Relaxed structures from a DFT study of an O vacancy holding one H in amorphous Ga-Zn oxide (Ga:Zn = 1:5)

They can include metastable forms and reference structures, such as a clean host or a free molecule. Learned potentials proposed many of the starting structures, and made any amorphous part.

A periodic cell (Ga12HO77Zn60, charge +1), relaxed in r2SCAN:
150
Lattice="12.4633 0 0 0 12.4633 0 0 0 12.4633" pbc="T T T"
O 2.224 4.419 0.139
O 7.277 3.27 0.163
O 7.217 7.148 0.455
O 6.389 0.061 0.601
O 2.958 11.815 0.827
O 5.15 9.595 0.916
Zn 0.476 4.928 0.959
O 3.216 7.007 0.994
Zn 11.888 7.348 1.033
O 0.184 9.174 0.982
O 4.602 2.562 1.142
Zn 2.708 2.8 1.195
O 11.893 3.366 1.221
Zn 7.197 9.077 1.162
Zn 10.697 9.852 1.198
Zn 7.437 1.565 1.291
O 9.991 7.917 1.255
Zn 4.843 11.631 1.345
Zn 9.961 3.753 1.469
Zn 10.338 0.4 1.598
Zn 6.276 5.967 1.64
Ga 4.233 8.31 1.854
O 12.251 0.518 2.003
Zn 1.761 0.151 2.126
O 9.271 1.948 2.053
Zn 1.413 9.551 2.308
O 0.395 6.335 2.43
Zn 2.317 6.34 2.617
O 10.402 11.071 2.67
O 1.986 1.993 2.805
Zn 0.035 2.348 2.783
Zn 5.399 3.028 2.86
O 10.026 5.076 2.881
O 5.529 7.486 2.862
Zn 9.6 6.949 2.979
O 6.116 4.782 3.074
O 2.867 8.585 3.057
O 7.613 9.546 3.077
O 6.888 1.703 3.165
O 4.8 11.457 3.301
O 1.43 11.088 3.41
Zn 12.057 11.82 3.598
Zn 9.488 9.771 3.824
O 2.949 5.137 3.933
Zn 5.497 0.717 4.034
Zn 8.673 1.935 3.986
Ga 6.881 8.032 3.99
O 11.31 2.688 4.204
O 8.064 6.715 4.171
O 10.687 8.124 4.209
Zn 12.181 6.841 4.255
Zn 6.321 10.72 4.331
Zn 3.164 11.055 4.368
Ga 10.507 4.312 4.482
Zn 4.744 5.342 4.478
Zn 2.729 2.039 4.605
O 4.624 2.375 4.599
Zn 7.485 4.902 4.563
Zn 3.035 7.877 4.89
O 8.855 3.663 5.12
O 1.383 7.025 5.237
O 11.946 0.118 5.399
Zn 1.649 4.96 5.425
O 2.731 0.172 5.494
O 11.591 5.366 5.536
O 6.677 9.141 5.514
O 5.997 12.182 5.635
O 8.947 0.896 5.7
O 4.7 7.042 5.697
O 3.665 9.62 5.687
O 1.483 3.019 5.77
O 5.982 4.577 5.847
O 9.566 10.191 5.751
Zn 10.203 11.964 5.826
Zn 12.106 2.184 5.885
Zn 10.49 8.35 6.157
Zn 5.587 2.798 6.418
Ga 5.136 8.676 6.415
Zn 1.063 12.296 6.441
Zn 4.326 0.213 6.651
Zn 7.443 0.212 6.833
Zn 9.077 2.618 6.838
Zn 1.159 7.234 7.145
Zn 8.179 9.569 7.062
Zn 5.701 5.862 7.221
O 10.977 3.02 7.334
O 11.934 8.18 7.412
O 4.181 1.99 7.512
O 7.234 2.098 7.508
Zn 2.249 2.516 7.494
Zn 11.768 4.897 7.5
O 1.398 5.298 7.51
Zn 2.977 10.056 7.505
H 7.067 6.565 7.726
O 9.175 8.036 7.696
O 1.248 10.939 7.816
O 7.362 11.054 7.936
O 0.88 1.213 7.971
O 4.224 11.403 8.063
O 2.379 8.344 8.236
O 5.37 8.845 8.221
O 4.322 5.814 8.487
Zn 0.542 9.37 8.563
Ga 5.747 10.649 8.705
Ga 2.708 5.106 8.821
Zn 11.786 2.059 8.888
Zn 8.141 6.864 8.98
Zn 10.748 7.659 9.005
Zn 3.956 7.635 9.14
Zn 1.71 12.277 9.133
O 11.468 5.796 9.215
O 2.571 3.346 9.336
O 10.702 0.516 9.424
Zn 7.038 2.073 9.432
Zn 4.069 1.948 9.491
O 8.841 2.876 10.046
O 12.385 8.532 10.148
O 3.133 0.457 10.216
O 7.503 5.502 10.29
O 7.785 0.412 10.448
O 2.339 6.063 10.407
Zn 0.529 6.72 10.399
O 5.524 2.662 10.459
O 9.283 7.682 10.465
O 5.703 10.782 10.544
Ga 9.432 1.203 10.567
O 12.122 3.102 10.572
Zn 11.141 4.779 10.88
Zn 11.461 11.998 10.899
Zn 1.584 3.317 10.991
O 4.629 7.561 10.968
O 0.903 11.52 10.984
Zn 6.178 6.448 11.245
Zn 9.289 9.414 11.161
Ga 8.222 4.108 11.257
Zn 5.117 9.275 11.477
Zn 0.238 9.73 11.59
Ga 6.999 11.675 11.572
Ga 2.291 0.11 11.775
O 10.779 10.405 11.776
Ga 3.346 5.891 11.999
O 12.177 6.099 12.047
O 10.465 0.881 12.112
Ga 5.474 3.295 12.174
O 9.636 4.851 12.206
O 7.89 10.165 12.187
O 1.568 1.747 12.284
Zn 12.05 2.017 12.304
O 5.054 5.135 12.272
Zn 9.103 6.799 12.274

A periodic cell (Ga12HO77Zn60, charge +1), relaxed in HSE06:
150
Lattice="12.4633 0 0 0 12.4633 0 0 0 12.4633" pbc="T T T"
O 2.212 4.405 0.139
O 7.272 3.273 0.157
O 7.221 7.141 0.459
O 6.386 0.053 0.597
O 2.952 11.822 0.815
O 5.135 9.587 0.915
Zn 0.467 4.922 0.955
O 3.229 6.985 0.987
Zn 11.898 7.342 1.036
O 0.2 9.163 0.977
O 4.607 2.577 1.139
Zn 2.713 2.784 1.184
O 11.884 3.362 1.221
Zn 7.187 9.079 1.162
Zn 10.715 9.832 1.201
Zn 7.427 1.565 1.289
O 10.001 7.907 1.257
Zn 4.835 11.625 1.343
Zn 9.957 3.75 1.477
Zn 10.344 0.396 1.601
Zn 6.301 5.976 1.664
Ga 4.235 8.289 1.843
O 12.249 0.518 2.018
Zn 1.754 0.154 2.119
O 9.267 1.934 2.055
Zn 1.428 9.547 2.304
O 0.395 6.321 2.432
Zn 2.315 6.348 2.622
O 10.416 11.057 2.668
O 1.989 1.993 2.801
Zn 0.035 2.347 2.779
Zn 5.404 3.038 2.862
O 10.014 5.07 2.89
O 5.545 7.502 2.854
Zn 9.607 6.945 2.989
O 2.864 8.544 3.04
O 6.125 4.787 3.086
O 7.62 9.549 3.076
O 6.879 1.703 3.159
O 4.802 11.467 3.301
O 1.441 11.082 3.399
Zn 12.067 11.809 3.6
Zn 9.497 9.774 3.832
O 2.969 5.152 3.939
Zn 5.493 0.727 4.04
Zn 8.657 1.93 3.985
Ga 6.887 8.045 3.989
O 11.334 2.711 4.213
O 8.059 6.726 4.171
O 10.692 8.123 4.21
Zn 12.183 6.827 4.263
Zn 6.318 10.73 4.329
Zn 3.168 11.067 4.371
Ga 10.5 4.311 4.487
Zn 4.762 5.355 4.486
Zn 2.73 2.041 4.601
O 4.625 2.383 4.6
Zn 7.49 4.914 4.582
Zn 3.037 7.88 4.891
O 8.852 3.655 5.113
O 1.389 7.017 5.236
O 11.949 0.114 5.398
Zn 1.692 4.962 5.437
O 2.73 0.176 5.494
O 11.545 5.387 5.548
O 6.671 9.151 5.503
O 5.995 12.192 5.633
O 8.947 0.889 5.702
O 4.71 7.055 5.69
O 3.662 9.622 5.681
O 1.496 3.025 5.775
O 9.575 10.195 5.756
Zn 10.212 11.969 5.846
Zn 12.115 2.196 5.889
O 5.991 4.585 5.865
Zn 10.491 8.349 6.16
Zn 5.588 2.805 6.426
Ga 5.136 8.686 6.402
Zn 1.062 12.293 6.445
Zn 4.321 0.219 6.655
Zn 7.44 0.214 6.834
Zn 9.072 2.614 6.827
Zn 1.161 7.229 7.14
Zn 8.19 9.573 7.065
Zn 5.7 5.872 7.231
O 10.974 3.021 7.335
O 11.941 8.181 7.407
O 4.179 1.994 7.512
O 7.234 2.094 7.513
Zn 2.248 2.513 7.501
Zn 11.756 4.903 7.496
O 1.4 5.297 7.515
Zn 2.986 10.056 7.508
H 7.047 6.632 7.73
O 9.182 8.036 7.7
O 1.257 10.938 7.815
O 7.362 11.052 7.938
O 0.872 1.215 7.967
O 4.232 11.405 8.058
O 2.38 8.343 8.229
O 5.354 8.861 8.202
O 4.305 5.816 8.475
Zn 0.554 9.359 8.55
Ga 5.747 10.652 8.699
Ga 2.702 5.109 8.828
Zn 11.77 2.05 8.884
Zn 8.148 6.86 8.988
Zn 10.756 7.664 9.005
Zn 3.962 7.635 9.134
Zn 1.69 12.28 9.134
O 11.465 5.8 9.216
O 2.571 3.353 9.338
O 10.692 0.508 9.429
Zn 7.049 2.068 9.441
Zn 4.065 1.949 9.491
O 8.842 2.869 10.066
O 12.395 8.536 10.142
O 3.118 0.461 10.211
O 7.501 5.499 10.294
O 2.337 6.059 10.413
Zn 0.525 6.723 10.404
O 7.795 0.406 10.457
O 5.526 2.642 10.462
O 9.284 7.69 10.467
O 5.696 10.794 10.533
Ga 9.434 1.199 10.576
O 12.117 3.097 10.57
Zn 11.14 4.778 10.877
Zn 11.447 11.984 10.904
Zn 1.577 3.304 10.986
O 4.646 7.58 10.951
O 0.894 11.521 10.981
Zn 9.274 9.423 11.159
Ga 8.219 4.111 11.259
Zn 6.169 6.442 11.258
Zn 5.11 9.292 11.474
Zn 0.236 9.729 11.587
Ga 6.987 11.675 11.566
Ga 2.284 0.106 11.765
O 10.775 10.393 11.781
Ga 3.333 5.863 12.002
O 12.174 6.094 12.046
O 10.471 0.872 12.111
Ga 5.474 3.293 12.165
O 9.631 4.847 12.203
O 5.037 5.12 12.242
O 7.863 10.157 12.171
O 1.563 1.736 12.281
Zn 12.046 2.025 12.301
Zn 9.106 6.798 12.27

A periodic cell (Ga12HO77Zn60, net moment 1 μB), relaxed in r2SCAN:
150
Lattice="12.4633 0 0 0 12.4633 0 0 0 12.4633" pbc="T T T"
O 2.177 4.379 0.087
O 7.268 3.25 0.182
O 7.291 7.083 0.541
O 6.413 0.012 0.619
O 2.954 11.806 0.829
O 0.19 9.181 0.926
O 5.169 9.603 0.888
Zn 0.489 4.94 0.967
O 3.243 6.929 0.968
Zn 11.934 7.343 0.992
O 4.606 2.562 1.15
Zn 7.239 9.066 1.118
Zn 2.716 2.806 1.177
O 11.891 3.389 1.208
O 10.05 7.901 1.195
Zn 10.71 9.835 1.163
Zn 7.415 1.552 1.303
Zn 4.853 11.581 1.413
Zn 9.968 3.765 1.48
Zn 10.299 0.401 1.564
Ga 4.245 8.277 1.768
Zn 1.705 0.213 2.038
O 12.207 0.599 1.971
O 9.262 1.962 2.038
Zn 6.596 6.088 1.994
Zn 1.448 9.585 2.221
O 0.42 6.342 2.409
O 10.408 11.089 2.612
Zn 2.354 6.379 2.677
O 1.961 2.032 2.787
Zn 0.022 2.403 2.788
Zn 5.37 3.046 2.882
O 10.03 5.117 2.869
Zn 9.573 7.001 2.936
O 5.539 7.593 2.861
O 2.833 8.535 2.94
O 7.857 9.386 2.917
O 6.894 1.732 3.179
O 6.052 4.789 3.195
O 1.303 11.129 3.298
O 4.694 11.505 3.365
Zn 11.993 11.893 3.571
Zn 9.521 9.804 3.816
O 2.936 5.035 3.901
Ga 6.907 8.194 3.945
Zn 5.575 0.661 4.022
Zn 8.686 1.982 3.979
O 7.939 6.695 3.993
O 11.249 2.72 4.178
Zn 12.21 6.884 4.226
O 10.673 8.103 4.213
Zn 2.93 11.308 4.297
Ga 10.496 4.371 4.478
Zn 2.713 2.16 4.582
O 4.627 2.35 4.599
Zn 4.68 5.396 4.616
Zn 7.43 4.929 4.669
Zn 3.064 8.138 4.867
Zn 5.419 10.543 5.045
O 8.854 3.714 5.139
O 1.435 7.107 5.158
O 11.893 0.154 5.391
Zn 1.673 5.01 5.399
O 2.578 0.336 5.502
O 11.619 5.392 5.53
O 3.596 9.898 5.491
O 4.525 7.105 5.567
O 6.636 9.08 5.573
O 8.906 0.924 5.695
Zn 12.077 2.208 5.84
O 1.421 3.068 5.769
O 9.595 10.192 5.757
Zn 10.153 11.987 5.826
O 5.814 12.299 5.776
O 5.96 4.603 5.967
Zn 10.482 8.335 6.155
Zn 5.555 2.772 6.371
Zn 0.97 12.301 6.495
Zn 4.132 0.32 6.694
Ga 5.689 7.864 6.735
Zn 7.396 0.243 6.814
Zn 9.071 2.652 6.847
Zn 8.179 9.596 7.042
Zn 1.192 7.244 7.068
O 10.993 3.011 7.331
O 11.941 8.166 7.392
Zn 3.124 9.91 7.366
O 4.126 2.093 7.523
O 7.228 2.127 7.502
Zn 2.181 2.568 7.494
Zn 11.806 4.889 7.477
O 1.486 5.321 7.479
Zn 6.159 5.506 7.652
O 9.121 8.015 7.675
O 1.339 10.885 7.746
H 7.79 5.441 7.892
O 7.305 11.064 7.89
O 0.937 1.174 8.035
O 4.097 11.453 8.075
O 2.402 8.298 8.203
O 5.215 8.915 8.189
O 4.479 5.81 8.491
Zn 0.62 9.353 8.528
Ga 5.667 10.703 8.641
Ga 2.818 5.134 8.779
Zn 11.819 2.014 8.872
Zn 8.305 6.687 8.973
Zn 10.802 7.665 8.987
Zn 1.972 12.165 9.037
O 11.5 5.771 9.19
Zn 3.953 7.628 9.208
O 2.571 3.399 9.338
O 10.697 0.495 9.39
Zn 7.067 2.042 9.421
Zn 4.066 2.014 9.487
O 8.849 2.874 10.059
O 12.422 8.518 10.101
O 3.17 0.512 10.246
O 2.414 6.136 10.341
O 7.817 0.399 10.432
O 7.535 5.547 10.434
Zn 0.569 6.698 10.35
O 9.371 7.646 10.436
O 5.567 2.578 10.463
O 5.619 10.914 10.477
Ga 9.457 1.198 10.555
O 12.11 3.055 10.568
Zn 11.504 11.986 10.846
Zn 11.172 4.754 10.869
O 0.936 11.482 10.947
Zn 1.566 3.258 10.965
O 4.729 7.637 10.977
Zn 9.282 9.398 11.104
Ga 8.229 4.085 11.296
Zn 6.173 6.445 11.405
Zn 5.237 9.35 11.427
Zn 0.237 9.718 11.541
Ga 6.96 11.692 11.527
O 10.756 10.403 11.729
Ga 2.296 0.08 11.756
O 4.961 5.033 12.027
Ga 3.307 5.817 11.978
O 12.223 6.088 12.002
O 7.745 10.054 11.989
O 10.482 0.852 12.087
Ga 5.471 3.268 12.158
O 9.676 4.817 12.206
Zn 9.143 6.767 12.24
O 1.563 1.709 12.293
Zn 12.052 1.995 12.338

A periodic cell (Ga12HO77Zn60, net moment 1 μB), relaxed in HSE06:
150
Lattice="12.4633 0 0 0 12.4633 0 0 0 12.4633" pbc="T T T"
O 2.166 4.379 0.092
O 7.255 3.255 0.172
O 7.286 7.086 0.545
O 6.401 0.013 0.615
O 2.946 11.812 0.816
O 0.205 9.179 0.917
O 5.151 9.598 0.884
Zn 0.474 4.941 0.961
O 3.259 6.913 0.969
Zn 11.942 7.346 0.99
O 4.606 2.58 1.145
Zn 7.232 9.069 1.118
Zn 2.717 2.804 1.171
O 11.883 3.388 1.207
O 10.057 7.898 1.194
Zn 10.721 9.827 1.159
Zn 7.4 1.559 1.301
Zn 4.845 11.579 1.414
Zn 9.963 3.765 1.484
Zn 10.305 0.405 1.568
Ga 4.247 8.265 1.766
Zn 1.7 0.218 2.03
O 12.207 0.6 1.979
O 9.254 1.954 2.039
Zn 6.623 6.111 2.034
Zn 1.459 9.588 2.216
O 0.42 6.338 2.407
O 10.423 11.082 2.611
Zn 2.351 6.377 2.678
O 1.963 2.031 2.783
Zn 0.021 2.402 2.781
Zn 5.37 3.052 2.883
O 10.029 5.114 2.874
Zn 9.588 7 2.94
O 5.551 7.619 2.857
O 2.835 8.522 2.929
O 7.868 9.391 2.918
O 6.883 1.73 3.174
O 6.056 4.79 3.204
O 1.318 11.131 3.289
O 4.695 11.507 3.365
Zn 12.006 11.884 3.568
Zn 9.532 9.809 3.817
O 2.944 5.042 3.908
Ga 6.918 8.209 3.941
Zn 5.568 0.663 4.029
Zn 8.668 1.978 3.977
O 7.924 6.694 3.96
O 11.267 2.734 4.183
Zn 12.214 6.874 4.231
O 10.678 8.101 4.215
Zn 2.937 11.303 4.301
Ga 10.493 4.367 4.477
Zn 2.71 2.146 4.581
O 4.623 2.348 4.597
Zn 4.69 5.394 4.62
Zn 7.427 4.932 4.679
Zn 3.074 8.135 4.861
O 8.852 3.711 5.129
Zn 5.416 10.551 5.053
O 1.442 7.104 5.154
O 11.9 0.15 5.388
Zn 1.693 5.005 5.408
O 2.586 0.327 5.51
O 11.597 5.399 5.531
O 3.599 9.893 5.494
O 4.542 7.11 5.556
O 6.644 9.085 5.564
O 8.906 0.92 5.696
Zn 12.081 2.217 5.844
O 1.431 3.065 5.773
O 9.613 10.201 5.757
Zn 10.164 11.998 5.842
O 5.821 12.303 5.776
O 5.963 4.595 5.977
Zn 10.497 8.345 6.158
Zn 5.545 2.765 6.372
Zn 0.975 12.299 6.493
Zn 4.137 0.308 6.709
Ga 5.699 7.871 6.718
Zn 7.396 0.243 6.818
Zn 9.058 2.654 6.835
Zn 8.2 9.599 7.039
Zn 1.21 7.239 7.061
O 10.983 3.018 7.329
O 11.958 8.163 7.385
Zn 3.126 9.931 7.372
O 4.119 2.083 7.525
O 7.225 2.12 7.513
Zn 2.179 2.557 7.499
Zn 11.791 4.899 7.472
O 1.49 5.32 7.483
Zn 6.156 5.483 7.667
O 9.136 8.016 7.674
O 1.342 10.891 7.752
H 7.803 5.435 7.897
O 7.329 11.061 7.895
O 0.908 1.182 8.028
O 4.144 11.43 8.069
O 2.421 8.303 8.19
O 5.266 8.893 8.194
O 4.465 5.801 8.481
Zn 0.638 9.337 8.511
Ga 5.698 10.682 8.641
Ga 2.812 5.131 8.787
Zn 11.79 2.021 8.872
Zn 8.304 6.699 8.98
Zn 10.811 7.672 8.985
Zn 1.879 12.185 9.067
O 11.49 5.777 9.189
Zn 3.977 7.62 9.186
O 2.567 3.397 9.338
O 10.679 0.499 9.398
Zn 7.067 2.032 9.435
Zn 4.054 1.999 9.489
O 8.839 2.872 10.078
O 12.435 8.524 10.094
O 3.152 0.492 10.23
O 2.397 6.12 10.344
O 7.82 0.395 10.449
O 7.527 5.559 10.444
Zn 0.559 6.701 10.353
O 9.371 7.661 10.436
O 5.555 2.558 10.466
O 5.646 10.892 10.474
Ga 9.45 1.202 10.567
O 12.104 3.062 10.567
Zn 11.162 4.759 10.867
O 0.921 11.499 10.943
Zn 11.48 11.983 10.852
Zn 1.558 3.269 10.964
O 4.715 7.641 10.969
Zn 9.274 9.412 11.098
Ga 8.218 4.096 11.297
Zn 6.156 6.444 11.425
Zn 5.186 9.357 11.429
Zn 0.236 9.723 11.535
Ga 6.96 11.687 11.536
Ga 2.294 0.084 11.749
O 10.763 10.395 11.727
O 4.938 5.021 11.989
Ga 3.295 5.811 11.975
O 12.213 6.088 12.001
O 7.772 10.08 12.02
O 10.485 0.854 12.087
Ga 5.463 3.269 12.148
O 9.664 4.819 12.203
Zn 9.135 6.773 12.236
O 1.563 1.708 12.284
Zn 12.051 2.008 12.332

A periodic cell (Ga12HO77Zn60, charge -1), relaxed in r2SCAN:
150
Lattice="12.4633 0 0 0 12.4633 0 0 0 12.4633" pbc="T T T"
O 7.303 3.287 0.075
O 2.273 4.412 0.082
O 7.296 6.999 0.355
O 6.354 0.04 0.598
O 5.098 9.596 0.786
O 2.939 11.848 0.848
Zn 0.557 4.938 0.925
O 3.16 6.952 0.982
O 0.175 9.144 0.991
O 4.64 2.625 1.147
Zn 11.907 7.302 1.088
Zn 7.393 1.573 1.246
Zn 2.741 2.804 1.156
O 11.866 3.426 1.164
Zn 7.165 8.911 1.179
Zn 10.69 9.821 1.225
O 10.034 7.888 1.289
Zn 9.922 3.804 1.403
Zn 4.835 11.553 1.395
Zn 10.283 0.406 1.559
Zn 6.267 5.888 1.593
Ga 4.211 8.291 1.726
O 12.19 0.588 1.986
O 9.241 1.985 1.997
Zn 1.685 0.203 2.064
Zn 1.438 9.522 2.29
O 0.454 6.285 2.451
O 5.653 7.547 2.56
Zn 0.012 2.417 2.73
Zn 2.386 6.354 2.713
O 10.349 11.094 2.653
O 1.962 2.045 2.769
O 9.962 5.134 2.831
Zn 5.395 3.054 2.909
O 2.892 8.548 2.989
O 7.762 9.21 3.001
O 6.885 1.706 3.143
Zn 9.463 7.026 3.051
O 6.112 4.803 3.155
O 1.294 11.108 3.315
O 4.712 11.461 3.358
Zn 11.97 11.86 3.57
Zn 9.387 9.785 3.826
Zn 8.666 1.997 3.943
Zn 5.575 0.63 4.004
O 3.042 5.074 3.976
O 11.265 2.738 4.139
Ga 6.714 8.006 4.052
O 10.707 8.105 4.234
O 7.993 6.731 4.309
Zn 12.243 6.893 4.257
Zn 2.952 11.251 4.288
Ga 10.49 4.381 4.423
Zn 2.731 2.116 4.564
O 4.646 2.344 4.611
Zn 7.46 4.94 4.686
Zn 4.805 5.374 4.656
Zn 3.229 8.058 4.897
O 8.873 3.688 5.126
Zn 5.467 10.492 5.083
O 1.532 7.101 5.157
O 5.022 7.273 5.239
O 11.917 0.174 5.38
Zn 1.712 4.981 5.408
O 2.591 0.3 5.485
O 11.623 5.378 5.498
O 3.626 9.865 5.489
O 8.883 0.926 5.67
O 1.443 3.038 5.747
O 6.755 9.132 5.655
O 9.632 10.235 5.735
Zn 12.083 2.217 5.8
Zn 10.168 12.029 5.789
O 5.814 12.283 5.762
O 6.041 4.602 6.081
Zn 10.466 8.372 6.159
Zn 5.555 2.782 6.409
Zn 0.979 12.271 6.496
Zn 4.141 0.293 6.684
Zn 7.377 0.253 6.814
Zn 9.076 2.626 6.838
Ga 5.984 7.796 6.842
Zn 1.138 7.228 7.046
Zn 8.21 9.704 7.014
O 11.005 2.98 7.317
O 1.413 5.291 7.438
O 11.918 8.157 7.394
Zn 3.161 9.868 7.362
O 4.128 2.06 7.53
O 7.227 2.117 7.523
Zn 2.18 2.514 7.475
Zn 11.795 4.866 7.461
O 1.362 10.856 7.742
Zn 6.166 5.583 7.802
O 9.133 8.142 7.752
O 7.288 11.11 7.929
O 0.95 1.125 8.043
O 5.097 8.944 8.08
O 4.082 11.466 8.107
O 2.352 8.265 8.172
O 4.332 5.787 8.39
Zn 0.61 9.34 8.535
Ga 5.653 10.673 8.647
Ga 2.71 5.099 8.767
Zn 11.833 1.98 8.869
Zn 10.754 7.62 8.982
Zn 2.048 12.123 9.027
Zn 7.948 7.313 9.141
Zn 3.926 7.601 9.105
O 11.513 5.766 9.174
O 2.522 3.352 9.308
O 10.694 0.469 9.403
Zn 7.023 2.007 9.447
Zn 4.033 2.01 9.5
O 8.843 2.823 9.982
O 7.344 5.369 9.95
H 6.809 8.067 10.135
O 12.432 8.538 10.126
O 3.198 0.486 10.279
O 5.519 2.686 10.443
O 2.295 5.998 10.358
Zn 0.521 6.719 10.391
O 7.776 0.384 10.491
O 12.116 3.074 10.541
O 9.463 7.646 10.52
O 5.676 10.774 10.491
Ga 9.432 1.167 10.551
Zn 11.15 4.763 10.833
Zn 11.504 11.968 10.866
Zn 1.569 3.34 10.98
O 4.449 7.488 10.984
O 0.934 11.471 10.981
Ga 8.168 4.133 11.087
Zn 6.263 6.561 11.123
Zn 9.273 9.374 11.223
Zn 5.231 9.168 11.354
Zn 0.229 9.701 11.6
Ga 6.956 11.617 11.579
Ga 2.27 0.097 11.769
O 10.772 10.405 11.796
Ga 3.399 5.955 11.92
O 12.165 6.088 12.042
O 10.477 0.862 12.082
O 9.593 4.827 12.073
Ga 5.489 3.347 12.155
O 5.115 5.184 12.228
O 7.828 10.091 12.194
O 1.55 1.743 12.281
Zn 12.035 2.026 12.292
Zn 9.206 6.774 12.305

A periodic cell (Ga12HO77Zn60, charge -1), relaxed in HSE06:
150
Lattice="12.4633 0 0 0 12.4633 0 0 0 12.4633" pbc="T T T"
O 7.298 3.286 0.076
O 2.27 4.412 0.081
O 7.295 7.005 0.358
O 6.353 0.031 0.597
O 5.089 9.588 0.79
O 2.933 11.852 0.837
Zn 0.552 4.939 0.917
O 3.176 6.943 0.983
O 0.191 9.142 0.982
O 4.644 2.636 1.141
Zn 2.746 2.804 1.149
Zn 11.915 7.305 1.084
Zn 7.383 1.573 1.249
O 11.865 3.426 1.166
Zn 7.174 8.914 1.18
Zn 10.705 9.809 1.223
O 10.041 7.884 1.287
Zn 9.924 3.801 1.416
Zn 4.829 11.545 1.394
Zn 10.291 0.405 1.56
Zn 6.258 5.894 1.588
Ga 4.218 8.28 1.729
O 12.19 0.59 1.997
O 9.238 1.972 2.003
Zn 1.681 0.212 2.055
Zn 1.451 9.534 2.281
O 0.451 6.281 2.447
O 5.659 7.551 2.566
Zn 0.014 2.418 2.727
Zn 2.377 6.362 2.714
O 10.364 11.085 2.651
O 1.965 2.049 2.764
O 9.956 5.128 2.844
Zn 5.398 3.054 2.91
O 2.891 8.536 2.979
O 7.774 9.206 3.002
O 6.878 1.7 3.141
O 6.118 4.803 3.148
Zn 9.474 7.023 3.059
O 1.307 11.114 3.305
O 4.712 11.462 3.358
Zn 11.982 11.854 3.57
Zn 9.399 9.788 3.829
Zn 8.652 1.986 3.945
Zn 5.571 0.628 4.011
O 3.049 5.087 3.976
Ga 6.728 8.008 4.048
O 11.286 2.755 4.148
O 10.713 8.108 4.234
O 7.995 6.733 4.314
Zn 12.241 6.88 4.261
Zn 2.956 11.253 4.293
Ga 10.485 4.376 4.431
Zn 2.727 2.108 4.562
O 4.642 2.336 4.603
Zn 4.816 5.391 4.636
Zn 7.463 4.941 4.679
Zn 3.23 8.066 4.892
O 8.868 3.679 5.117
Zn 5.46 10.497 5.091
O 1.534 7.097 5.153
O 5.024 7.283 5.235
O 11.918 0.168 5.382
Zn 1.739 4.981 5.417
O 2.592 0.298 5.49
O 11.591 5.39 5.506
O 3.622 9.867 5.494
O 6.755 9.136 5.646
O 8.883 0.915 5.676
O 9.637 10.238 5.741
Zn 12.09 2.224 5.807
O 1.454 3.041 5.752
Zn 10.175 12.031 5.812
O 5.813 12.287 5.767
O 6.035 4.59 6.062
Zn 10.466 8.374 6.161
Zn 5.548 2.774 6.401
Zn 0.98 12.269 6.498
Zn 4.139 0.288 6.695
Zn 7.372 0.252 6.822
Zn 9.067 2.622 6.827
Ga 5.984 7.809 6.829
Zn 1.145 7.227 7.039
Zn 8.215 9.703 7.014
O 10.999 2.983 7.318
O 1.411 5.292 7.441
O 11.924 8.155 7.389
Zn 3.163 9.882 7.371
O 4.125 2.058 7.529
O 7.225 2.113 7.53
Zn 2.18 2.508 7.48
Zn 11.783 4.873 7.46
O 1.36 10.86 7.749
Zn 6.133 5.577 7.761
O 9.132 8.137 7.752
O 7.29 11.104 7.933
O 0.934 1.131 8.039
O 5.107 8.946 8.077
O 4.097 11.462 8.113
O 2.358 8.267 8.163
O 4.315 5.781 8.381
Zn 0.616 9.327 8.519
Ga 5.659 10.667 8.65
Ga 2.698 5.103 8.773
Zn 11.813 1.98 8.87
Zn 10.756 7.623 8.981
Zn 2.002 12.135 9.043
Zn 7.958 7.293 9.145
Zn 3.939 7.599 9.091
O 11.509 5.77 9.175
O 2.521 3.358 9.307
O 10.683 0.466 9.407
Zn 4.031 2.013 9.5
Zn 7.032 2.009 9.458
O 8.842 2.816 10.007
O 7.365 5.372 9.979
H 6.805 8.073 10.13
O 12.442 8.543 10.121
O 3.184 0.49 10.271
O 5.518 2.68 10.446
O 2.292 5.995 10.361
Zn 0.517 6.723 10.392
O 7.78 0.377 10.499
O 12.116 3.077 10.542
O 9.464 7.658 10.522
O 5.677 10.771 10.49
Ga 9.43 1.161 10.56
Zn 11.148 4.767 10.835
Zn 11.492 11.962 10.87
Zn 1.567 3.339 10.979
O 4.444 7.49 10.978
O 0.929 11.483 10.975
Ga 8.174 4.133 11.104
Zn 6.262 6.557 11.127
Zn 9.265 9.388 11.213
Zn 5.218 9.172 11.359
Zn 0.231 9.707 11.592
Ga 6.949 11.615 11.579
Ga 2.27 0.101 11.763
O 10.774 10.399 11.795
Ga 3.4 5.957 11.916
O 12.165 6.088 12.04
O 10.484 0.859 12.08
Ga 5.49 3.351 12.149
O 9.595 4.825 12.082
O 5.109 5.181 12.222
O 7.823 10.096 12.191
O 1.55 1.739 12.28
Zn 12.034 2.038 12.289
Zn 9.202 6.776 12.3
